Relaxed structures from a DFT study of these cases:
- trichloro(cyclopentadienyl)hafnium adsorbed on a full inhibitor layer of butanethiol (bound by BuSH → C4H9* + S* + ½ H2; 2.7 per nm²) on bare W(110)
- the reaction [S]* + HfCpCl3 → Cl* + [S]Hf(C5H5)Cl2* (HfCpCl3 = trichloro(cyclopentadienyl)hafnium) at a full inhibitor layer of butanethiol (bound by BuSH → C4H9* + S* + ½ H2; 2.7 per nm²) on bare W(110)
- the reaction HfCpCl3 → C5H4Cl3Hf* + H* (by C-H scission; HfCpCl3 = trichloro(cyclopentadienyl)hafnium) at a full inhibitor layer of butanethiol (bound by BuSH → C4H9* + S* + ½ H2; 2.7 per nm²) on bare W(110)
- the reaction HfCpCl3 → Hf(C5H5)Cl2* + Cl* (HfCpCl3 = trichloro(cyclopentadienyl)hafnium) at a full inhibitor layer of butanethiol (bound by BuSH → C4H9* + S* + ½ H2; 2.7 per nm²) on bare W(110)
- trichloro(cyclopentadienyl)hafnium adsorbed on a full inhibitor layer of butanethiol (bound by BuSH → C4H9* + S* + ½ H2; 2.7 per nm²), less one molecule per cell, on bare W(110)
- the reaction HfCpCl3 → Hf(C5H5)Cl2* + Cl* (HfCpCl3 = trichloro(cyclopentadienyl)hafnium) at a full inhibitor layer of butanethiol (bound by BuSH → C4H9* + S* + ½ H2; 2.7 per nm²), less one molecule per cell, on bare W(110)

They can include metastable forms and reference structures, such as a clean host or a free molecule. Learned potentials proposed many of the starting structures, and made any amorphous part.

A slab (C21Cl3H41HfS4W84), relaxed in r2SCAN+rVV10 with the first 42 atoms held:
154
Lattice="12.9382 0 0 -5.9863 11.47 0 0 0 27.5" pbc="T T F"
W 3.862 0.273 6
W 11.586 0.819 6
W 6.373 1.365 6
W 1.159 1.912 6
W 8.883 2.458 6
W 3.669 3.004 6
W -1.545 3.55 6
W 6.179 4.096 6
W 0.965 4.643 6
W 8.69 5.189 6
W 3.476 5.735 6
W -1.738 6.281 6
W 5.986 6.827 6
W 0.772 7.374 6
W 8.497 7.92 6
W 3.283 8.466 6
W -1.931 9.012 6
W 5.793 9.558 6
W 0.579 10.104 6
W -4.635 10.651 6
W 3.09 11.197 6
W 0 0 8.235
W 7.724 0.546 8.235
W 2.51 1.092 8.235
W 10.235 1.639 8.235
W 5.021 2.185 8.235
W -0.193 2.731 8.235
W 7.531 3.277 8.235
W 2.317 3.823 8.235
W 10.042 4.37 8.235
W 4.828 4.916 8.235
W -0.386 5.462 8.235
W 7.338 6.008 8.235
W 2.124 6.554 8.235
W -3.09 7.101 8.235
W 4.635 7.647 8.235
W -0.579 8.193 8.235
W 7.145 8.739 8.235
W 1.931 9.285 8.235
W -3.283 9.832 8.235
W 4.441 10.378 8.235
W -0.772 10.924 8.235
W -1.537 3.537 10.41
W 0.574 10.114 10.448
W 3.872 0.266 10.472
W 11.588 0.819 10.471
W 6.37 1.363 10.468
W 1.163 1.905 10.476
W 8.883 2.451 10.478
W 3.671 2.985 10.493
W 6.185 4.108 10.492
W 0.976 4.636 10.461
W 8.703 5.195 10.462
W 3.473 5.752 10.494
W -1.742 6.285 10.492
W 5.969 6.834 10.463
W 0.768 7.37 10.48
W 8.483 7.916 10.483
W 3.267 8.473 10.461
W -1.946 9.004 10.494
W 5.784 9.557 10.476
W -4.627 10.657 10.498
W 3.09 11.203 10.474
W -0.201 2.742 12.615
W 7.547 3.24 12.634
W 2.342 3.869 12.645
W 10.055 4.317 12.591
W 4.778 4.883 12.646
W -0.433 5.453 12.637
W 7.134 8.756 12.638
W 1.917 9.245 12.606
W 4.455 10.41 12.639
W -0.776 10.928 12.624
W 7.788 0.516 12.651
W 2.582 1.08 12.695
W 10.273 1.627 12.699
W 5.077 2.207 12.722
W 7.331 6.06 12.689
W 2.093 6.555 12.703
W -3.12 7.095 12.719
W 4.625 7.705 12.727
W -0.589 8.267 12.655
W -3.337 9.791 12.738
W -5.949 11.448 12.672
C 9.492 0.37 14.411
C 4.388 0.912 14.421
S 1.388 2.444 14.394
S 8.527 4.696 14.382
S 5.652 6.261 14.432
S -1.387 6.834 14.422
C 2.73 7.898 14.423
C -5.101 9.956 14.435
H 10.524 2.372 14.537
H 1.617 5.924 14.534
H 5.445 2.905 14.562
H 2.259 8.906 14.64
H 8.395 0.237 14.673
H 3.323 0.731 14.702
H -2.848 9.795 14.747
H -5.676 10.893 14.709
H 3.975 10.869 14.743
H -1.078 11.43 14.733
H 3.759 8.026 14.823
H 7.154 9.15 14.812
C 10.054 1.54 15.205
C 4.891 2.104 15.214
C 1.976 6.826 15.19
C -3.84 9.926 15.304
H 1.017 7.233 15.519
H 4.033 2.673 15.584
H 11.99 0.78 15.706
H 9.23 2.104 15.653
H -3.97 7.848 15.833
H -3.718 10.895 15.796
H 6.781 1.36 15.896
H 3.61 5.66 15.968
C 11.149 1.257 16.219
H -0.98 3.268 16.165
C 5.89 1.83 16.328
H 1.596 4.274 16.347
C 2.699 6.136 16.339
C -3.865 8.81 16.346
H 6.704 3.838 16.39
H -1.723 8.661 16.621
Cl 0.923 9.927 16.696
C 11.606 2.539 16.901
H 10.777 0.543 16.957
H 5.451 1.097 17.014
C 1.807 5.108 17.021
H 3.022 6.908 17.046
H 8.174 8.946 16.957
C 6.259 3.107 17.069
C -2.621 8.815 17.222
H 0.841 5.535 17.306
H 10.783 2.995 17.458
H 5.371 3.567 17.514
H -0.514 2.347 17.598
Cl 4.485 9.288 17.558
H -2.516 9.769 17.747
H 6.975 2.908 17.867
H 2.28 4.699 17.917
H -2.666 8.018 17.967
Hf 2.424 9.916 18.477
H 0.767 7.273 18.633
Cl 8.675 0.711 18.997
C 1.229 7.931 19.353
H 3.287 7.104 19.542
C 2.556 7.844 19.83
H -0.382 9.414 19.755
C 0.622 9.066 19.948
C 2.775 8.93 20.714
C 1.574 9.678 20.795
H 3.702 9.16 21.219
H 1.428 10.579 21.369

A slab (C21Cl3H41HfS4W84), relaxed in r2SCAN+rVV10 with the first 42 atoms held:
154
Lattice="12.9382 0 0 -5.9863 11.47 0 0 0 27.5" pbc="T T F"
W 3.862 0.273 6
W 11.586 0.819 6
W 6.373 1.365 6
W 1.159 1.912 6
W 8.883 2.458 6
W 3.669 3.004 6
W -1.545 3.55 6
W 6.179 4.096 6
W 0.965 4.643 6
W 8.69 5.189 6
W 3.476 5.735 6
W -1.738 6.281 6
W 5.986 6.827 6
W 0.772 7.374 6
W 8.497 7.92 6
W 3.283 8.466 6
W -1.931 9.012 6
W 5.793 9.558 6
W 0.579 10.104 6
W -4.635 10.651 6
W 3.09 11.197 6
W 0 0 8.235
W 7.724 0.546 8.235
W 2.51 1.092 8.235
W 10.235 1.639 8.235
W 5.021 2.185 8.235
W -0.193 2.731 8.235
W 7.531 3.277 8.235
W 2.317 3.823 8.235
W 10.042 4.37 8.235
W 4.828 4.916 8.235
W -0.386 5.462 8.235
W 7.338 6.008 8.235
W 2.124 6.554 8.235
W -3.09 7.101 8.235
W 4.635 7.647 8.235
W -0.579 8.193 8.235
W 7.145 8.739 8.235
W 1.931 9.285 8.235
W -3.283 9.832 8.235
W 4.441 10.378 8.235
W -0.772 10.924 8.235
W -1.536 3.537 10.412
W 0.576 10.113 10.445
W 3.87 0.265 10.471
W 11.589 0.819 10.473
W 6.367 1.363 10.467
W 1.163 1.905 10.478
W 8.882 2.451 10.475
W 3.67 2.984 10.494
W 6.185 4.108 10.491
W 0.977 4.635 10.461
W 8.703 5.196 10.463
W 3.473 5.752 10.495
W -1.742 6.284 10.49
W 5.968 6.835 10.465
W 0.77 7.369 10.481
W 8.483 7.918 10.482
W 3.269 8.472 10.462
W -1.943 9.005 10.491
W 5.784 9.558 10.477
W -4.628 10.659 10.496
W 3.09 11.202 10.473
W 7.787 0.514 12.645
W -0.196 2.738 12.621
W 7.546 3.238 12.629
W 10.052 4.32 12.594
W 4.778 4.874 12.647
W -0.43 5.446 12.632
W 7.139 8.747 12.638
W 1.916 9.244 12.609
W 4.458 10.407 12.644
W -0.775 10.926 12.62
W 2.578 1.087 12.696
W 10.274 1.631 12.692
W 5.083 2.201 12.723
W 2.344 3.87 12.652
W 7.331 6.058 12.693
W 2.091 6.558 12.708
W -3.117 7.102 12.713
W 4.625 7.702 12.729
W -0.589 8.262 12.652
W -3.337 9.792 12.737
W -5.949 11.444 12.677
C 9.462 0.382 14.387
C 4.387 0.888 14.399
S 1.391 2.454 14.408
S 8.512 4.684 14.382
S 5.641 6.241 14.431
S -1.391 6.812 14.409
C 2.711 7.912 14.43
C -5.048 9.94 14.429
H 10.54 2.353 14.547
H 1.579 5.953 14.548
H 8.365 0.234 14.646
H 5.534 2.809 14.621
H 2.243 8.924 14.647
H 3.321 0.735 14.693
H -2.782 9.868 14.685
H -5.64 10.864 14.713
H 3.943 10.881 14.726
H -1.113 11.375 14.688
H 3.74 8.036 14.829
H 7.241 9.105 14.803
C 10.002 1.55 15.193
C 4.956 2.014 15.244
C 1.954 6.848 15.204
C -3.771 9.936 15.272
H 1.001 7.266 15.54
H 9.165 2.136 15.585
H 4.138 2.599 15.674
H 11.846 0.683 15.84
H 6.768 1.03 15.806
H -3.751 7.849 15.783
H -3.676 10.904 15.774
H 3.539 5.606 15.958
H -0.957 3.175 16.219
H 5.397 9.627 16.163
C 11.011 1.241 16.282
C 5.954 1.568 16.304
C 2.677 6.154 16.348
C -3.679 8.812 16.298
H 7.005 3.456 16.474
H 1.364 4.435 16.453
H -1.515 8.874 16.453
H 10.524 0.587 17.012
H 5.456 0.842 16.957
C 11.516 2.511 16.952
H 3.057 6.928 17.023
H -4.545 8.885 16.962
C 6.5 2.731 17.118
C 1.747 5.221 17.11
H 5.391 7.115 17.083
C -2.392 8.9 17.105
C 5.751 9.311 17.135
H 10.693 3.054 17.422
Cl 2.515 9.908 17.405
H 0.892 5.768 17.516
H 5.693 3.254 17.64
C 5.739 7.983 17.625
H -0.678 2.295 17.722
H -2.356 9.829 17.683
H -2.307 8.067 17.804
H 7.214 2.385 17.867
H 2.266 4.744 17.943
H 6.399 11.216 18.103
C 6.28 10.145 18.151
C 6.267 7.994 18.939
Hf 4.128 9.275 18.994
C 6.599 9.328 19.265
H 6.366 7.137 19.586
Cl 3.204 7.405 20.043
H 6.995 9.675 20.207
Cl 4.021 10.994 20.569

A slab (C16H36S4W84), relaxed in r2SCAN+rVV10 with the first 42 atoms held:
140
Lattice="12.9382 0 0 -5.9863 11.47 0 0 0 25" pbc="T T F"
W 3.862 0.273 6
W 11.586 0.819 6
W 6.373 1.365 6
W 1.159 1.912 6
W 8.883 2.458 6
W 3.669 3.004 6
W -1.545 3.55 6
W 6.179 4.096 6
W 0.965 4.643 6
W 8.69 5.189 6
W 3.476 5.735 6
W -1.738 6.281 6
W 5.986 6.827 6
W 0.772 7.374 6
W 8.497 7.92 6
W 3.283 8.466 6
W -1.931 9.012 6
W 5.793 9.558 6
W 0.579 10.104 6
W -4.635 10.651 6
W 3.09 11.197 6
W 0 0 8.235
W 7.724 0.546 8.235
W 2.51 1.092 8.235
W 10.235 1.639 8.235
W 5.021 2.185 8.235
W -0.193 2.731 8.235
W 7.531 3.277 8.235
W 2.317 3.823 8.235
W 10.042 4.37 8.235
W 4.828 4.916 8.235
W -0.386 5.462 8.235
W 7.338 6.008 8.235
W 2.124 6.554 8.235
W -3.09 7.101 8.235
W 4.635 7.647 8.235
W -0.579 8.193 8.235
W 7.145 8.739 8.235
W 1.931 9.285 8.235
W -3.283 9.832 8.235
W 4.441 10.378 8.235
W -0.772 10.924 8.235
W -1.536 3.537 10.413
W 0.574 10.113 10.445
W 3.87 0.267 10.471
W 11.588 0.82 10.472
W 6.368 1.364 10.468
W 1.163 1.906 10.477
W 8.883 2.451 10.478
W 3.671 2.986 10.495
W 6.186 4.108 10.492
W 0.978 4.636 10.462
W 8.704 5.194 10.464
W 3.473 5.752 10.496
W -1.742 6.284 10.492
W 5.968 6.834 10.464
W 0.77 7.369 10.481
W 8.483 7.917 10.482
W 3.267 8.472 10.46
W -1.945 9.004 10.492
W 5.784 9.557 10.474
W -4.627 10.658 10.496
W 3.089 11.202 10.472
W 7.788 0.516 12.646
W -0.196 2.739 12.622
W 7.549 3.237 12.634
W 10.056 4.315 12.596
W -0.429 5.449 12.637
W 7.137 8.751 12.637
W 1.914 9.244 12.606
W 4.456 10.406 12.634
W -0.779 10.926 12.62
W 2.577 1.086 12.695
W 10.277 1.626 12.697
W 5.083 2.204 12.723
W 2.345 3.872 12.65
W 4.781 4.879 12.65
W 7.333 6.058 12.691
W 2.093 6.56 12.711
W -3.116 7.101 12.715
W 4.625 7.703 12.726
W -0.591 8.263 12.654
W -3.339 9.791 12.735
W -5.948 11.445 12.669
C 9.479 0.355 14.389
C 4.38 0.89 14.397
S 1.396 2.463 14.407
S 8.521 4.686 14.384
S 5.65 6.257 14.432
S -1.39 6.821 14.416
C 2.721 7.922 14.434
C -5.089 9.956 14.43
H 10.589 2.3 14.586
H 5.517 2.82 14.615
H 1.624 5.946 14.567
H 2.243 8.932 14.645
H 8.382 0.218 14.651
H 3.313 0.734 14.69
H -2.827 9.848 14.708
H 3.959 10.845 14.709
H -5.667 10.893 14.7
H -1.119 11.378 14.689
H 3.751 8.053 14.825
H 7.179 9.145 14.816
C 10.044 1.497 15.219
C 4.943 2.022 15.239
C 1.977 6.853 15.215
C -3.818 9.947 15.281
H 1.016 7.254 15.545
H 9.221 2.087 15.634
H 4.122 2.604 15.667
H 11.89 0.595 15.812
H 6.757 1.051 15.803
H -3.856 7.865 15.809
H -3.71 10.917 15.775
H 3.587 5.649 15.975
C 11.061 1.129 16.288
C 5.944 1.59 16.302
H -0.904 3.061 16.309
C -3.772 8.83 16.319
H 6.989 3.482 16.443
C 2.719 6.184 16.366
H 1.433 4.445 16.469
H -1.616 8.829 16.514
H 10.591 0.431 16.991
H 5.447 0.87 16.963
C 11.576 2.364 17.015
H 3.101 6.967 17.03
H -4.654 8.929 16.962
C 6.486 2.766 17.098
C 1.807 5.233 17.128
C -2.501 8.892 17.152
H 10.76 2.887 17.519
H 0.943 5.759 17.541
H 5.68 3.296 17.612
H -2.447 9.827 17.716
H -0.611 2.103 17.762
H 7.204 2.436 17.852
H -2.454 8.066 17.864
H 2.337 4.754 17.953

A slab (C21Cl3H41HfS4W84), relaxed in r2SCAN+rVV10 with the first 42 atoms held:
154
Lattice="12.9382 0 0 -5.9863 11.47 0 0 0 27.5" pbc="T T F"
W 3.862 0.273 6
W 11.586 0.819 6
W 6.373 1.365 6
W 1.159 1.912 6
W 8.883 2.458 6
W 3.669 3.004 6
W -1.545 3.55 6
W 6.179 4.096 6
W 0.965 4.643 6
W 8.69 5.189 6
W 3.476 5.735 6
W -1.738 6.281 6
W 5.986 6.827 6
W 0.772 7.374 6
W 8.497 7.92 6
W 3.283 8.466 6
W -1.931 9.012 6
W 5.793 9.558 6
W 0.579 10.104 6
W -4.635 10.651 6
W 3.09 11.197 6
W 0 0 8.235
W 7.724 0.546 8.235
W 2.51 1.092 8.235
W 10.235 1.639 8.235
W 5.021 2.185 8.235
W -0.193 2.731 8.235
W 7.531 3.277 8.235
W 2.317 3.823 8.235
W 10.042 4.37 8.235
W 4.828 4.916 8.235
W -0.386 5.462 8.235
W 7.338 6.008 8.235
W 2.124 6.554 8.235
W -3.09 7.101 8.235
W 4.635 7.647 8.235
W -0.579 8.193 8.235
W 7.145 8.739 8.235
W 1.931 9.285 8.235
W -3.283 9.832 8.235
W 4.441 10.378 8.235
W -0.772 10.924 8.235
W 3.243 8.471 10.434
W 0.562 10.105 10.444
W 3.86 0.27 10.473
W 11.586 0.824 10.473
W 6.359 1.365 10.46
W 1.168 1.912 10.481
W 8.903 2.462 10.486
W 3.674 3 10.52
W -1.528 3.543 10.455
W 6.192 4.107 10.493
W 1.005 4.644 10.473
W 8.714 5.177 10.473
W 3.479 5.728 10.51
W -1.732 6.268 10.469
W 5.973 6.832 10.451
W 0.761 7.374 10.474
W 8.47 7.923 10.469
W -1.942 9.009 10.482
W 5.795 9.568 10.46
W -4.633 10.657 10.493
W 3.08 11.205 10.46
W 7.78 0.521 12.628
W -0.164 2.702 12.625
W 7.539 3.212 12.635
W -0.34 5.451 12.612
W -3.12 7.147 12.624
W 4.628 7.747 12.562
W 1.895 9.222 12.607
W 4.417 10.385 12.609
W -0.798 10.893 12.606
W -5.963 11.43 12.648
W 2.572 1.107 12.728
W 10.285 1.638 12.707
W 5.079 2.19 12.706
W 2.309 3.838 12.704
W 10.063 4.374 12.716
W 4.828 4.963 12.692
W 7.418 5.978 12.694
W -0.64 8.216 12.66
W 7.113 8.693 12.662
W -3.371 9.78 12.746
W 2.092 6.628 12.808
C 9.439 0.313 14.325
C 4.425 0.808 14.356
S -1.652 6.429 14.353
S 5.898 6.847 14.37
C -5.096 10.012 14.433
S 8.353 4.506 14.465
H 8.337 0.158 14.587
S 1.421 2.396 14.59
H 5.498 2.765 14.646
Cl 3.126 5.15 14.636
H 2.195 9.213 14.593
H 3.911 10.777 14.605
H -1.069 11.277 14.604
H 3.377 0.618 14.69
H 10.648 2.154 14.7
C 2.171 8.07 14.662
H -2.848 9.747 14.72
H -5.595 10.997 14.683
H 7.123 9.271 14.842
H 3.181 7.896 15.054
C 5.003 1.902 15.235
C 10.012 1.369 15.254
C -3.834 9.897 15.288
H 0.197 8.258 15.514
H 6.993 1.27 15.696
H 9.202 1.976 15.668
H 4.165 2.396 15.731
H 8.842 7.808 15.699
C 1.165 7.816 15.785
H -3.663 10.832 15.828
H 11.756 0.296 15.863
H 0.968 6.744 15.899
C 6.065 1.466 16.242
C 10.913 0.806 16.339
C -3.913 8.729 16.265
H -1.781 8.469 16.469
H -0.257 10.793 16.453
H 4.319 4.166 16.84
H 3.871 10.418 16.766
H 11.328 1.636 16.907
H 6.276 2.314 16.901
H 8.151 8.891 16.905
Hf 1.37 2.966 17.022
Cl -0.67 4.122 16.999
H 1.791 9.487 16.98
C 5.674 0.234 17.054
C 1.65 8.408 17.108
C -2.659 8.597 17.107
H 2.649 8.012 17.329
C 4.205 11.322 17.28
H 4.651 0.303 17.436
H 2.366 5.899 17.42
C 3.556 4.025 17.588
H 9.313 0.327 17.727
Cl 1.008 0.741 17.744
H -2.505 9.486 17.724
H -2.709 7.729 17.766
H 6.344 0.099 17.905
C 2.543 4.959 17.917
H 4.869 11.012 18.089
H -0.219 8.707 18.168
H 0.445 7.092 18.346
C 0.712 8.15 18.28
H 4.031 2.028 18.453
C 3.421 2.918 18.456
C 1.804 4.438 19.005
H 1.167 8.446 19.228
C 2.338 3.175 19.331
H 0.946 4.904 19.465
H 1.964 2.5 20.085

A slab (C21Cl3H41HfS4W84), relaxed in r2SCAN+rVV10 with the first 42 atoms held:
154
Lattice="12.9382 0 0 -5.9863 11.47 0 0 0 27.5" pbc="T T F"
W 3.862 0.273 6
W 11.586 0.819 6
W 6.373 1.365 6
W 1.159 1.912 6
W 8.883 2.458 6
W 3.669 3.004 6
W -1.545 3.55 6
W 6.179 4.096 6
W 0.965 4.643 6
W 8.69 5.189 6
W 3.476 5.735 6
W -1.738 6.281 6
W 5.986 6.827 6
W 0.772 7.374 6
W 8.497 7.92 6
W 3.283 8.466 6
W -1.931 9.012 6
W 5.793 9.558 6
W 0.579 10.104 6
W -4.635 10.651 6
W 3.09 11.197 6
W 0 0 8.235
W 7.724 0.546 8.235
W 2.51 1.092 8.235
W 10.235 1.639 8.235
W 5.021 2.185 8.235
W -0.193 2.731 8.235
W 7.531 3.277 8.235
W 2.317 3.823 8.235
W 10.042 4.37 8.235
W 4.828 4.916 8.235
W -0.386 5.462 8.235
W 7.338 6.008 8.235
W 2.124 6.554 8.235
W -3.09 7.101 8.235
W 4.635 7.647 8.235
W -0.579 8.193 8.235
W 7.145 8.739 8.235
W 1.931 9.285 8.235
W -3.283 9.832 8.235
W 4.441 10.378 8.235
W -0.772 10.924 8.235
W 8.468 7.911 10.446
W 3.243 8.471 10.434
W 0.564 10.103 10.441
W 3.866 0.279 10.464
W 11.584 0.824 10.478
W 6.357 1.365 10.458
W 1.161 1.908 10.483
W 8.899 2.465 10.489
W 3.672 2.998 10.523
W -1.532 3.543 10.455
W 6.19 4.109 10.496
W 1.007 4.641 10.476
W 8.712 5.18 10.48
W 3.482 5.728 10.513
W -1.73 6.262 10.471
W 5.981 6.842 10.462
W 0.761 7.372 10.475
W -1.939 9.006 10.478
W 5.796 9.567 10.469
W -4.642 10.654 10.49
W 3.079 11.206 10.459
W 7.765 0.521 12.625
W -0.179 2.695 12.627
W 7.521 3.221 12.634
W -0.337 5.438 12.615
W -3.139 7.168 12.612
W 4.634 7.755 12.562
W 1.9 9.218 12.607
W -3.316 9.797 12.613
W 4.395 10.394 12.601
W -0.776 10.895 12.614
W 2.555 1.081 12.731
W 10.275 1.643 12.709
W 5.063 2.176 12.712
W 2.303 3.829 12.705
W 10.053 4.387 12.722
W 4.827 4.961 12.69
W 7.404 6.008 12.703
W -0.633 8.2 12.661
W 6.981 11.399 12.678
W 2.097 6.623 12.8
W 7.125 8.751 12.763
C 9.414 0.325 14.331
S -1.714 6.352 14.335
C 4.384 0.772 14.358
S 5.905 6.907 14.383
S 8.331 4.512 14.461
H 8.309 0.157 14.581
S 1.394 2.382 14.585
Cl 3.14 5.15 14.625
H 2.172 9.211 14.602
C 7.368 10.001 14.648
H 3.889 10.794 14.616
H -1.102 11.244 14.607
H 3.337 0.558 14.693
H 10.638 2.138 14.745
H 5.48 2.713 14.667
C 2.127 8.068 14.661
H -3.333 9.732 14.717
H 7.125 11.117 14.69
H 3.123 7.876 15.082
C 4.949 1.867 15.246
C 9.949 1.39 15.274
H 6.559 9.61 15.28
H 0.115 8.246 15.429
C -4.24 9.838 15.388
H 9.121 2.016 15.619
H 4.105 2.376 15.717
H 8.557 7.716 15.691
C 1.078 7.816 15.742
H 6.898 1.15 15.766
H 0.886 6.742 15.855
H 11.626 0.307 16.047
H -4.004 10.732 15.978
C 5.971 1.408 16.285
C -4.21 8.616 16.292
C 10.752 0.832 16.438
H -2.062 8.447 16.356
H -0.473 10.763 16.536
H 3.659 10.458 16.788
H 6.208 2.262 16.93
Cl -0.771 4.13 16.94
H 4.245 4.123 16.864
H 11.123 1.665 17.033
Hf 1.278 2.991 17.011
H 7.885 8.693 16.99
H 1.604 9.505 16.961
C 5.494 0.219 17.115
C 1.488 8.422 17.084
C -2.902 8.503 17.054
H 2.315 5.917 17.333
C 3.95 11.366 17.32
H 2.486 8.053 17.353
H 4.467 0.351 17.467
C 3.462 4.026 17.599
H 9.023 0.385 17.674
H -2.87 7.606 17.675
H -2.749 9.373 17.7
Cl 0.875 0.805 17.801
C 2.459 4.991 17.867
H 6.136 0.068 17.986
H -0.445 8.648 18.036
C 0.501 8.135 18.207
H 4.53 11.062 18.193
H 0.277 7.067 18.265
C 3.285 2.956 18.505
H 3.877 2.055 18.554
C 1.683 4.525 18.954
H 0.889 8.457 19.176
C 2.184 3.267 19.341
H 0.823 5.022 19.375
H 1.777 2.628 20.109

A slab (C16H36S4W84), relaxed in r2SCAN+rVV10 with the first 42 atoms held:
140
Lattice="12.9382 0 0 -5.9863 11.47 0 0 0 25" pbc="T T F"
W 3.862 0.273 6
W 11.586 0.819 6
W 6.373 1.365 6
W 1.159 1.912 6
W 8.883 2.458 6
W 3.669 3.004 6
W -1.545 3.55 6
W 6.179 4.096 6
W 0.965 4.643 6
W 8.69 5.189 6
W 3.476 5.735 6
W -1.738 6.281 6
W 5.986 6.827 6
W 0.772 7.374 6
W 8.497 7.92 6
W 3.283 8.466 6
W -1.931 9.012 6
W 5.793 9.558 6
W 0.579 10.104 6
W -4.635 10.651 6
W 3.09 11.197 6
W 0 0 8.235
W 7.724 0.546 8.235
W 2.51 1.092 8.235
W 10.235 1.639 8.235
W 5.021 2.185 8.235
W -0.193 2.731 8.235
W 7.531 3.277 8.235
W 2.317 3.823 8.235
W 10.042 4.37 8.235
W 4.828 4.916 8.235
W -0.386 5.462 8.235
W 7.338 6.008 8.235
W 2.124 6.554 8.235
W -3.09 7.101 8.235
W 4.635 7.647 8.235
W -0.579 8.193 8.235
W 7.145 8.739 8.235
W 1.931 9.285 8.235
W -3.283 9.832 8.235
W 4.441 10.378 8.235
W -0.772 10.924 8.235
W -1.537 3.542 10.422
W 0.575 10.111 10.448
W 3.87 0.268 10.472
W 11.585 0.823 10.47
W 6.368 1.362 10.464
W 1.163 1.905 10.481
W 8.886 2.454 10.478
W 3.669 2.985 10.49
W 6.187 4.107 10.493
W 0.974 4.631 10.454
W 8.704 5.195 10.475
W 3.473 5.75 10.492
W -1.742 6.282 10.495
W 5.972 6.832 10.465
W 0.768 7.365 10.477
W 8.483 7.915 10.483
W 3.274 8.48 10.456
W -1.945 9.006 10.491
W 5.786 9.554 10.474
W -4.628 10.658 10.493
W 3.089 11.203 10.469
W 7.789 0.514 12.639
W -0.195 2.736 12.625
W 7.548 3.229 12.629
W 10.059 4.32 12.615
W 4.767 4.874 12.642
W 2.099 6.559 12.647
W 7.136 8.749 12.633
W 1.911 9.238 12.604
W 4.461 10.41 12.63
W -0.782 10.927 12.622
W 2.575 1.088 12.7
W 10.283 1.624 12.698
W 5.079 2.202 12.722
W 2.331 3.889 12.659
W -0.396 5.461 12.652
W 7.325 6.058 12.71
W -3.115 7.111 12.711
W 4.613 7.701 12.743
W -0.59 8.257 12.656
W -3.336 9.795 12.735
W -5.949 11.448 12.668
C 9.471 0.339 14.371
C 4.392 0.902 14.409
S 1.394 2.473 14.413
S 8.487 4.642 14.394
S 5.609 6.223 14.444
S -1.389 6.809 14.42
C 2.743 7.889 14.405
C -5.084 9.96 14.419
H 8.375 0.206 14.641
H 10.671 2.215 14.629
H 5.524 2.853 14.554
H 2.249 8.901 14.616
H 3.329 0.753 14.715
H 3.816 8.153 14.655
H -2.828 9.821 14.721
H 3.938 10.812 14.67
H -5.657 10.895 14.699
H -1.102 11.39 14.692
H 7.176 9.144 14.788
C 10.069 1.442 15.236
C 4.982 2.047 15.211
C -3.823 9.922 15.287
H 2.674 5.959 15.391
H 1.189 6.893 15.535
C 2.28 6.972 15.551
H 6.805 1.062 15.718
H 9.264 2.055 15.653
H 4.177 2.632 15.663
H 11.802 0.347 15.847
H -3.905 7.83 15.757
H -3.709 10.882 15.8
C 6.039 1.65 16.234
C 11.025 0.958 16.318
C -3.819 8.778 16.297
H 6.531 2.556 16.602
H -1.67 8.755 16.566
H 11.534 1.822 16.756
C 2.739 7.467 16.924
H 3.832 7.555 16.922
H 8.219 8.873 16.915
H 3.84 10.739 16.984
H -0.993 11.396 17.036
H 2.339 8.475 17.092
C -2.577 8.788 17.175
C 10.304 0.161 17.398
C 5.448 0.854 17.389
H -2.56 7.922 17.838
H -2.541 9.688 17.794
H 9.527 0.763 17.875
H 4.678 1.428 17.911
H 2.695 5.53 17.886
C 2.29 6.534 18.039
H 6.218 0.588 18.115
H 1.201 6.451 18.063
H 5.011 11.302 18.173
H 2.624 6.886 19.017
